Relaxed surfaces of Lu2V2O7 (Fd-3m)

Miller indices refer to the conventional cell with roughly a = 9.9 Å. A slab's termination, or an adsorbate's site, needn't be the most stable one. Unless it was free, the lattice is the bulk crystal's, which may come from another functional.

A (211) slab (16 Lu, 56 O and 16 V atoms, net moment 16 μB), relaxed in r2SCAN+U with the first 32 atoms held:
88
Lattice="7.0034 0 0 0 17.1548 0 0 0 23.3269" pbc="T T F"
O 1.751 2.389 9.056
O 1.751 6.678 9.056
Lu 1.751 0 9.402
V 5.253 0 9.402
O 5.253 6.433 9.402
V 1.751 8.577 9.402
Lu 5.253 8.577 9.402
O 5.253 10.722 9.402
O 1.751 10.477 9.748
O 1.751 14.766 9.748
O 3.802 3.329 10.24
O 6.704 3.329 10.24
O 3.802 16.195 10.24
O 6.704 16.195 10.24
Lu 0 5.718 10.413
Lu 3.502 5.718 10.413
V 0 14.296 10.413
V 3.502 14.296 10.413
O 0.3 8.107 10.586
O 3.202 8.107 10.586
O 0.3 12.396 10.586
O 3.202 12.396 10.586
O 5.253 0.96 11.078
O 5.253 13.826 11.078
O 1.751 0.715 11.424
Lu 1.751 2.859 11.424
V 5.253 2.859 11.424
O 1.751 5.003 11.424
V 1.751 11.437 11.424
Lu 5.253 11.437 11.424
O 5.253 4.759 11.77
O 5.253 9.047 11.77
O 0.327 5.879 6.307
O 2.67 7.028 6.258
Lu 3.588 0.095 6.548
O 3.264 2.226 6.522
O 4.807 15.452 6.491
V 3.711 8.267 6.598
O 0.549 2.734 6.709
O 5.211 7.629 6.993
O 5.221 12.176 7.035
V 5.186 13.92 7.334
O 1.931 16.351 7.262
V 1.609 5.743 7.411
O 1.729 12.184 7.376
Lu 5.505 5.411 7.453
Lu 1.71 14.289 7.688
O 3.208 4.76 7.762
O 5.312 3.276 7.915
O 3.316 9.26 8.008
V 3.48 2.84 8.099
V 0.069 2.744 8.228
O 0.368 9.126 8.242
Lu 0.108 11.267 8.412
O 3.744 13.817 8.445
O 6.676 14.035 8.356
O 3.838 0.815 8.489
O 6.595 0.921 8.543
O 0.348 4.722 8.457
Lu 3.446 11.536 8.485
O 3.089 10.516 12.283
O 0.334 10.62 12.336
Lu 6.948 17.057 12.343
Lu 3.61 0.17 12.416
O 3.848 6.715 12.37
O 0.242 14.775 12.381
O 3.173 14.556 12.47
O 3.868 2.311 12.583
V 3.568 8.69 12.599
V 6.98 8.596 12.725
O 6.819 2.177 12.817
O 1.811 8.16 12.911
O 6.708 6.674 13.064
Lu 5.211 14.303 13.138
V 5.109 5.692 13.416
Lu 2.001 6.025 13.375
V 1.684 14.672 13.492
O 5.231 16.408 13.451
O 5.431 12.241 13.563
O 1.71 3.811 13.833
O 1.719 16.416 13.792
O 4.051 8.704 14.117
V 0.21 3.17 14.227
O 6.767 9.209 14.303
Lu 0.085 11.34 14.276
O 1.305 13.138 14.331
O 3.827 5.56 14.52
O 6.169 4.406 14.568

A (211) slab with H2O added as an adsorbate (2 H, 16 Lu, 57 O and 16 V atoms, net moment 16 μB), relaxed in r2SCAN+U with the first 28 atoms held:
91
Lattice="7.0034 0 0 0 17.1548 0 0 0 23.3269" pbc="T T F"
O 0.327 5.879 6.307
O 2.67 7.028 6.258
Lu 3.588 0.095 6.549
O 3.264 2.226 6.523
O 4.807 15.452 6.491
V 3.711 8.267 6.598
O 0.549 2.734 6.709
O 5.211 7.629 6.993
O 5.221 12.176 7.036
V 5.186 13.92 7.335
O 1.931 16.351 7.263
V 1.609 5.743 7.411
O 1.729 12.184 7.377
Lu 5.505 5.411 7.453
Lu 1.71 14.289 7.689
O 3.208 4.76 7.762
O 5.312 3.276 7.915
O 3.316 9.26 8.009
V 3.48 2.84 8.099
V 0.069 2.744 8.228
O 0.368 9.126 8.242
Lu 0.108 11.267 8.412
O 3.744 13.817 8.446
O 6.676 14.035 8.356
O 3.838 0.815 8.489
O 6.595 0.921 8.544
O 0.348 4.722 8.458
Lu 3.446 11.536 8.485
O 1.709 2.393 9.049
O 1.658 6.627 9.073
Lu 1.541 0.043 9.25
O 5.273 6.37 9.364
V 1.605 8.503 9.423
O 5.266 10.757 9.543
Lu 5.35 8.602 9.558
V 5.264 0.235 9.735
O 1.822 10.465 9.704
O 1.767 14.891 9.731
O 3.721 3.504 10.137
O 3.211 8.223 10.284
O 6.669 16.283 10.284
Lu 3.431 5.977 10.428
O 0.414 12.443 10.369
V 0.002 14.341 10.376
Lu 6.973 5.656 10.508
V 3.522 14.384 10.468
O 3.96 16.248 10.476
O 3.187 12.438 10.599
O 6.679 3.379 10.742
O 0.24 8.055 10.691
O 5.283 13.786 11.123
O 5.392 1.169 11.207
V 1.755 11.412 11.181
O 1.812 0.716 11.252
Lu 1.814 2.879 11.293
V 4.964 3.143 11.426
Lu 5.107 11.481 11.606
O 1.787 5.137 11.66
O 5.029 5.006 11.77
O 5.248 9.194 11.912
O 3.13 10.575 12.266
O 0.415 10.775 12.333
O 3.838 7.011 12.411
O 0.338 14.866 12.365
Lu 0.093 0.047 12.456
Lu 3.572 0.163 12.465
O 3.717 2.431 12.525
O 3.253 14.606 12.541
V 6.964 8.725 12.82
V 3.563 8.857 12.755
O 1.799 8.334 12.954
O 0.585 2.127 13.183
O 6.701 6.792 13.208
Lu 5.336 14.399 13.154
O 5.303 16.524 13.443
V 5.079 5.846 13.459
Lu 1.96 6.211 13.513
V 1.749 14.767 13.516
O 5.484 12.35 13.674
O 1.84 16.546 13.761
O 5.854 4.171 14.157
O 3.916 9.029 14.316
Lu 0.259 11.464 14.312
V 0.279 3.336 14.409
O 6.721 9.356 14.354
O 1.294 13.393 14.492
O 3.876 5.865 14.614
O 1.505 4.436 14.69
H 2.83 10.123 15.073
H 2.86 11.65 15.327
O 2.273 10.885 15.375

A (211) slab with H2O added as an adsorbate (2 H, 16 Lu, 57 O and 16 V atoms, net moment 16 μB), relaxed in r2SCAN+U with the first 28 atoms held:
91
Lattice="7.0034 0 0 0 17.1548 0 0 0 23.3269" pbc="T T F"
O 0.327 5.879 6.307
O 2.67 7.028 6.258
Lu 3.588 0.095 6.549
O 3.264 2.226 6.523
O 4.807 15.452 6.491
V 3.711 8.267 6.598
O 0.549 2.734 6.709
O 5.211 7.629 6.993
O 5.221 12.176 7.036
V 5.186 13.92 7.335
O 1.931 16.351 7.263
V 1.609 5.743 7.411
O 1.729 12.184 7.377
Lu 5.505 5.411 7.453
Lu 1.71 14.289 7.689
O 3.208 4.76 7.762
O 5.312 3.276 7.915
O 3.316 9.26 8.009
V 3.48 2.84 8.099
V 0.069 2.744 8.228
O 0.368 9.126 8.242
Lu 0.108 11.267 8.412
O 3.744 13.817 8.446
O 6.676 14.035 8.356
O 3.838 0.815 8.489
O 6.595 0.921 8.544
O 0.348 4.722 8.458
Lu 3.446 11.536 8.485
O 1.714 2.395 9.048
O 1.666 6.621 9.079
Lu 1.539 0.045 9.254
O 5.262 6.366 9.368
V 1.596 8.494 9.432
O 5.271 10.755 9.539
Lu 5.344 8.598 9.567
V 5.262 0.231 9.734
O 1.82 10.463 9.711
O 1.761 14.893 9.729
O 3.717 3.539 10.15
O 3.205 8.227 10.288
O 6.668 16.286 10.295
O 0.418 12.452 10.396
V 7.001 14.348 10.382
Lu 6.978 5.654 10.488
Lu 3.432 5.974 10.453
V 3.511 14.384 10.459
O 3.952 16.25 10.473
O 3.201 12.428 10.574
O 6.665 3.376 10.695
O 0.23 8.043 10.69
O 5.275 13.798 11.114
O 5.375 1.174 11.2
V 1.761 11.407 11.179
O 1.802 0.72 11.256
Lu 1.792 2.889 11.304
V 4.966 3.144 11.419
Lu 5.093 11.489 11.586
O 1.767 5.146 11.675
O 5.077 5.003 11.81
O 5.247 9.212 11.928
O 3.112 10.622 12.31
O 0.394 10.763 12.33
O 3.832 7.014 12.418
O 0.323 14.851 12.384
Lu 0.088 0.079 12.484
Lu 3.563 0.183 12.458
O 3.708 2.44 12.527
O 3.227 14.597 12.521
V 3.555 8.884 12.783
V 6.963 8.771 12.864
O 1.788 8.347 12.966
O 0.534 2.173 13.122
Lu 5.302 14.424 13.137
O 6.669 6.836 13.269
O 5.287 16.529 13.427
V 5.058 5.908 13.459
Lu 1.934 6.223 13.538
V 1.74 14.755 13.52
O 5.492 12.369 13.644
O 1.837 16.534 13.767
O 3.959 8.999 14.309
Lu 0.207 11.527 14.267
O 5.723 4.146 14.366
O 6.774 9.414 14.408
V 0.348 3.223 14.546
O 1.345 13.339 14.488
O 3.846 5.861 14.619
O 1.408 4.517 14.725
H 5.114 4 15.1
O 6.859 2.294 16.041
H 0.546 1.855 16.547

A (211) slab with NH3 added as an adsorbate (3 H, 16 Lu, 1 N, 56 O and 16 V atoms, net moment 16 μB), relaxed in r2SCAN+U with the first 28 atoms held:
92
Lattice="7.0034 0 0 0 17.1548 0 0 0 23.3269" pbc="T T F"
O 0.327 5.879 6.307
O 2.67 7.028 6.258
Lu 3.588 0.095 6.549
O 3.264 2.226 6.523
O 4.807 15.452 6.491
V 3.711 8.267 6.598
O 0.549 2.734 6.709
O 5.211 7.629 6.993
O 5.221 12.176 7.036
V 5.186 13.92 7.335
O 1.931 16.351 7.263
V 1.609 5.743 7.411
O 1.729 12.184 7.377
Lu 5.505 5.411 7.453
Lu 1.71 14.289 7.689
O 3.208 4.76 7.762
O 5.312 3.276 7.915
O 3.316 9.26 8.009
V 3.48 2.84 8.099
V 0.069 2.744 8.228
O 0.368 9.126 8.242
Lu 0.108 11.267 8.412
O 3.744 13.817 8.446
O 6.676 14.035 8.356
O 3.838 0.815 8.489
O 6.595 0.921 8.544
O 0.348 4.722 8.458
Lu 3.446 11.536 8.485
O 1.708 2.387 9.05
O 1.659 6.621 9.077
Lu 1.54 0.052 9.237
O 5.264 6.37 9.364
V 1.597 8.488 9.433
O 5.269 10.757 9.546
Lu 5.347 8.597 9.575
V 5.263 0.23 9.724
O 1.826 10.461 9.707
O 1.765 14.896 9.728
O 3.719 3.516 10.144
O 3.205 8.222 10.288
O 6.673 16.285 10.284
Lu 3.432 5.969 10.45
O 0.427 12.453 10.387
V 0.004 14.338 10.379
Lu 6.971 5.643 10.491
V 3.511 14.386 10.459
O 3.974 16.238 10.465
O 3.2 12.435 10.593
O 6.655 3.374 10.685
O 0.234 8.044 10.697
O 5.276 13.801 11.125
O 1.833 0.688 11.245
O 5.369 1.158 11.202
V 1.767 11.392 11.179
Lu 1.781 2.874 11.324
V 4.964 3.147 11.427
Lu 5.084 11.476 11.596
O 1.768 5.136 11.668
O 5.05 5.01 11.781
O 5.25 9.203 11.936
O 3.111 10.6 12.305
O 0.393 10.77 12.324
Lu 0.084 0.079 12.416
Lu 3.576 0.169 12.447
O 3.83 7.001 12.431
O 0.337 14.863 12.387
O 3.708 2.419 12.526
O 3.236 14.683 12.543
V 3.56 8.848 12.791
V 6.962 8.747 12.879
O 1.786 8.326 12.984
O 0.531 2.123 13.07
Lu 5.314 14.436 13.137
O 6.684 6.825 13.287
V 5.083 5.834 13.487
Lu 1.954 6.193 13.532
V 1.739 14.788 13.541
O 5.315 16.557 13.491
O 5.499 12.389 13.655
O 1.8 16.566 13.839
O 5.823 4.127 14.157
O 3.962 8.985 14.317
Lu 0.221 11.533 14.25
O 6.783 9.429 14.415
V 0.263 3.305 14.451
O 1.356 13.364 14.501
O 3.874 5.862 14.636
O 1.542 4.371 14.662
H 0.999 0.912 15.307
H 6.404 1.05 15.549
N 0.284 1.538 15.689
H 0.425 1.633 16.688

A (211) slab with NH3 added as an adsorbate (3 H, 16 Lu, 1 N, 56 O and 16 V atoms, net moment 16 μB), relaxed in r2SCAN+U with the first 28 atoms held:
92
Lattice="7.0034 0 0 0 17.1548 0 0 0 23.3269" pbc="T T F"
O 0.327 5.879 6.307
O 2.67 7.028 6.258
Lu 3.588 0.095 6.549
O 3.264 2.226 6.523
O 4.807 15.452 6.491
V 3.711 8.267 6.598
O 0.549 2.734 6.709
O 5.211 7.629 6.993
O 5.221 12.176 7.036
V 5.186 13.92 7.335
O 1.931 16.351 7.263
V 1.609 5.743 7.411
O 1.729 12.184 7.377
Lu 5.505 5.411 7.453
Lu 1.71 14.289 7.689
O 3.208 4.76 7.762
O 5.312 3.276 7.915
O 3.316 9.26 8.009
V 3.48 2.84 8.099
V 0.069 2.744 8.228
O 0.368 9.126 8.242
Lu 0.108 11.267 8.412
O 3.744 13.817 8.446
O 6.676 14.035 8.356
O 3.838 0.815 8.489
O 6.595 0.921 8.544
O 0.348 4.722 8.458
Lu 3.446 11.536 8.485
O 1.708 2.392 9.049
O 1.652 6.625 9.075
Lu 1.542 0.043 9.251
O 5.267 6.369 9.364
V 1.596 8.498 9.425
O 5.27 10.758 9.546
Lu 5.337 8.604 9.566
V 5.265 0.234 9.736
O 1.826 10.463 9.703
O 1.768 14.893 9.73
O 3.717 3.505 10.136
O 3.202 8.222 10.28
O 6.672 16.285 10.289
Lu 3.426 5.979 10.432
O 0.425 12.449 10.377
V 0.003 14.341 10.378
Lu 6.967 5.655 10.508
V 3.522 14.381 10.463
O 3.961 16.248 10.472
O 3.199 12.429 10.592
O 6.675 3.379 10.741
O 0.231 8.051 10.695
O 5.284 13.788 11.119
O 5.389 1.167 11.21
V 1.758 11.404 11.178
O 1.812 0.716 11.255
Lu 1.811 2.879 11.292
V 4.96 3.143 11.426
Lu 5.096 11.478 11.612
O 1.78 5.135 11.661
O 5.021 5.007 11.772
O 5.223 9.199 11.911
O 3.105 10.602 12.314
O 0.399 10.745 12.306
O 3.822 7.016 12.418
O 0.337 14.86 12.37
Lu 0.095 0.046 12.46
Lu 3.574 0.163 12.461
O 3.713 2.432 12.525
O 3.253 14.614 12.526
V 6.951 8.73 12.817
V 3.552 8.868 12.787
O 1.789 8.341 12.993
Lu 5.329 14.401 13.148
O 0.58 2.13 13.186
O 6.69 6.79 13.209
O 5.305 16.524 13.447
V 5.067 5.852 13.46
Lu 1.951 6.212 13.51
V 1.755 14.76 13.512
O 5.505 12.359 13.667
O 1.842 16.539 13.767
O 5.84 4.173 14.165
O 3.933 9.021 14.33
O 6.683 9.365 14.343
Lu 0.276 11.472 14.278
V 0.269 3.343 14.409
O 1.333 13.37 14.479
O 3.867 5.872 14.621
O 1.488 4.449 14.706
H 2.654 10.167 15.351
N 1.941 10.669 15.894
H 2.43 11.408 16.388
H 1.614 10.002 16.585

A (211) slab (16 Lu, 56 O and 16 V atoms, net moment 16 μB), relaxed in r2SCAN+U with the first 28 atoms held:
88
Lattice="7.0034 0 0 0 17.1548 0 0 0 23.3269" pbc="T T F"
O 0.327 5.879 6.307
O 2.67 7.028 6.258
Lu 3.588 0.095 6.549
O 3.264 2.226 6.523
O 4.807 15.452 6.491
V 3.711 8.267 6.598
O 0.549 2.734 6.709
O 5.211 7.629 6.993
O 5.221 12.176 7.036
V 5.186 13.92 7.335
O 1.931 16.351 7.263
V 1.609 5.743 7.411
O 1.729 12.184 7.377
Lu 5.505 5.411 7.453
Lu 1.71 14.289 7.689
O 3.208 4.76 7.762
O 5.312 3.276 7.915
O 3.316 9.26 8.009
V 3.48 2.84 8.099
V 0.069 2.744 8.228
O 0.368 9.126 8.242
Lu 0.108 11.267 8.412
O 3.744 13.817 8.446
O 6.676 14.035 8.356
O 3.838 0.815 8.489
O 6.595 0.921 8.544
O 0.348 4.722 8.458
Lu 3.446 11.536 8.485
O 1.71 2.394 9.051
O 1.659 6.623 9.076
Lu 1.54 0.045 9.251
O 5.268 6.37 9.364
V 1.6 8.495 9.428
O 5.271 10.756 9.539
Lu 5.35 8.6 9.568
V 5.262 0.236 9.739
O 1.822 10.462 9.709
O 1.763 14.896 9.729
O 3.718 3.513 10.143
O 3.208 8.227 10.28
O 6.669 16.285 10.296
Lu 3.43 5.986 10.444
O 0.423 12.451 10.388
V 0 14.339 10.379
Lu 6.974 5.659 10.5
V 3.514 14.382 10.458
O 3.955 16.251 10.481
O 3.201 12.43 10.575
O 6.676 3.38 10.739
O 0.236 8.044 10.691
O 5.277 13.796 11.115
O 5.386 1.172 11.209
V 1.764 11.4 11.181
O 1.806 0.719 11.257
Lu 1.809 2.887 11.297
V 4.963 3.153 11.428
Lu 5.088 11.481 11.587
O 1.777 5.143 11.669
O 5.037 5.016 11.776
O 5.248 9.21 11.924
O 3.113 10.615 12.305
O 0.395 10.764 12.327
O 3.828 7.018 12.42
O 0.325 14.847 12.384
Lu 0.093 0.044 12.461
Lu 3.566 0.18 12.462
O 3.71 2.436 12.526
O 3.231 14.59 12.525
V 3.562 8.872 12.788
V 6.964 8.754 12.862
O 1.792 8.345 12.978
Lu 5.304 14.416 13.138
O 0.573 2.122 13.186
O 6.687 6.824 13.248
O 5.294 16.527 13.44
V 5.072 5.862 13.467
Lu 1.954 6.224 13.523
V 1.745 14.742 13.521
O 5.491 12.365 13.646
O 1.84 16.521 13.764
O 5.854 4.183 14.164
O 3.966 9 14.312
Lu 0.205 11.514 14.263
V 0.274 3.34 14.41
O 6.771 9.405 14.405
O 1.342 13.331 14.491
O 3.868 5.867 14.62
O 1.504 4.435 14.689
